Relaxed crystal structures

TiMn7Ni8Sb8 (F-43m), relaxed in r2SCAN:
{"group": "F-43m", "cell": {"a": 11.803}, "sites": [["Ti", "4a", 0, 0, 0], ["Mn", "4b", 0.5, 0.5, 0.5], ["Mn", "24g", -0.0005, 0.25, 0.25], ["Sb", "4c", 0.25, 0.25, 0.25], ["Sb", "4d", 0.75, 0.75, 0.75], ["Sb", "24f", 0.2513, 0, 0], ["Ni", "16e", 0.1227, 0.1227, 0.1227], ["Ni", "16e", 0.6249, 0.6249, 0.6249]]}

TiMn7Ni8As8 (F-43m), relaxed in r2SCAN:
{"group": "F-43m", "cell": {"a": 11.241}, "sites": [["Ti", "4a", 0, 0, 0], ["Mn", "4b", 0.5, 0.5, 0.5], ["Mn", "24g", -0.0002, 0.25, 0.25], ["As", "4c", 0.25, 0.25, 0.25], ["As", "4d", 0.75, 0.75, 0.75], ["As", "24f", 0.2507, 0, 0], ["Ni", "16e", 0.1228, 0.1228, 0.1228], ["Ni", "16e", 0.6247, 0.6247, 0.6247]]}

TaMn7Ni8As8 (F-43m), relaxed in r2SCAN:
{"group": "F-43m", "cell": {"a": 11.281}, "sites": [["Ta", "4a", 0, 0, 0], ["Mn", "4b", 0.5, 0.5, 0.5], ["Mn", "24g", -0.001, 0.25, 0.25], ["As", "4c", 0.25, 0.25, 0.25], ["As", "4d", 0.75, 0.75, 0.75], ["As", "24f", 0.2518, 0, 0], ["Ni", "16e", 0.1235, 0.1235, 0.1235], ["Ni", "16e", 0.6248, 0.6248, 0.6248]]}

TaMn7Ni8Sb8 (F-43m), relaxed in r2SCAN:
{"group": "F-43m", "cell": {"a": 11.83}, "sites": [["Ta", "4a", 0, 0, 0], ["Mn", "4b", 0.5, 0.5, 0.5], ["Mn", "24g", -0.0009, 0.25, 0.25], ["Sb", "4c", 0.25, 0.25, 0.25], ["Sb", "4d", 0.75, 0.75, 0.75], ["Sb", "24f", 0.2525, 0, 0], ["Ni", "16e", 0.1222, 0.1222, 0.1222], ["Ni", "16e", 0.625, 0.625, 0.625]]}

TaMn7Ni8As8 (Pm), relaxed in r2SCAN:
{"group": "Pm", "cell": {"a": 6.218, "b": 7.596, "c": 6.999, "beta": 90.19}, "sites": [["Ta", "1a", 0.023, 0, 0.6802], ["Mn", "1b", 0.0288, 0.5, 0.6768], ["Mn", "1a", 0.5271, 0, 0.823], ["Mn", "1b", 0.5245, 0.5, 0.8223], ["Mn", "2c", 0.9726, 0.2518, 0.3198], ["Mn", "2c", 0.4728, 0.2527, 0.1778], ["Ni", "1a", 0.1358, 0, 0.0607], ["Ni", "1b", 0.1377, 0.5, 0.0582], ["Ni", "1a", 0.6456, 0, 0.44], ["Ni", "1b", 0.6455, 0.5, 0.4442], ["Ni", "2c", 0.8638, 0.2485, 0.9409], ["Ni", "2c", 0.3547, 0.2509, 0.5599], ["As", "1a", 0.7584, 0, 0.12], ["As", "1b", 0.7611, 0.5, 0.12], ["As", "1a", 0.2631, 0, 0.3765], ["As", "1b", 0.2656, 0.5, 0.3745], ["As", "2c", 0.24, 0.2485, 0.8771], ["As", "2c", 0.7336, 0.25, 0.625]]}

TaMn7Ni8As8 (R3m), relaxed in r2SCAN:
{"group": "R3m", "cell": {"a": 7.971, "c": 19.593}, "sites": [["Ta", "3a", 0, 0, 0.0031], ["Mn", "3a", 0, 0, 0.5141], ["Mn", "9b", 0.84, 0.16, 0.1656], ["Mn", "9b", 0.1815, 0.8185, 0.3308], ["As", "3a", 0, 0, 0.2519], ["As", "3a", 0, 0, 0.7473], ["As", "9b", 0.1704, 0.8296, 0.0838], ["As", "9b", 0.834, 0.166, 0.9168], ["Ni", "3a", 0, 0, 0.1235], ["Ni", "9b", 0.1671, 0.8329, 0.9609], ["Ni", "3a", 0, 0, 0.8685], ["Ni", "9b", 0.831, 0.169, 0.7917]]}

TaMn7Ni8As8 (Pmm2), relaxed in r2SCAN:
{"group": "Pmm2", "cell": {"a": 3.989, "b": 7.995, "c": 11.252}, "sites": [["Ta", "1a", 0, 0, 0.0007], ["Mn", "1a", 0, 0, 0.5008], ["Mn", "1b", 0, 0.5, -0.0006], ["Mn", "1b", 0, 0.5, 0.5], ["Mn", "2h", 0.5, 0.2503, 0.2523], ["Mn", "2h", 0.5, 0.2531, 0.7482], ["As", "1a", 0, 0, 0.2529], ["As", "1a", 0, 0, 0.7478], ["As", "1b", 0, 0.5, 0.2508], ["As", "1b", 0, 0.5, 0.749], ["As", "2h", 0.5, 0.2542, -0.0007], ["As", "2h", 0.5, 0.2504, 0.5], ["Ni", "2g", 0, 0.2461, 0.1234], ["Ni", "2g", 0, 0.2505, 0.6244], ["Ni", "1c", 0.5, 0, 0.3765], ["Ni", "1c", 0.5, 0, 0.8781], ["Ni", "1d", 0.5, 0.5, 0.3755], ["Ni", "1d", 0.5, 0.5, 0.8747]]}
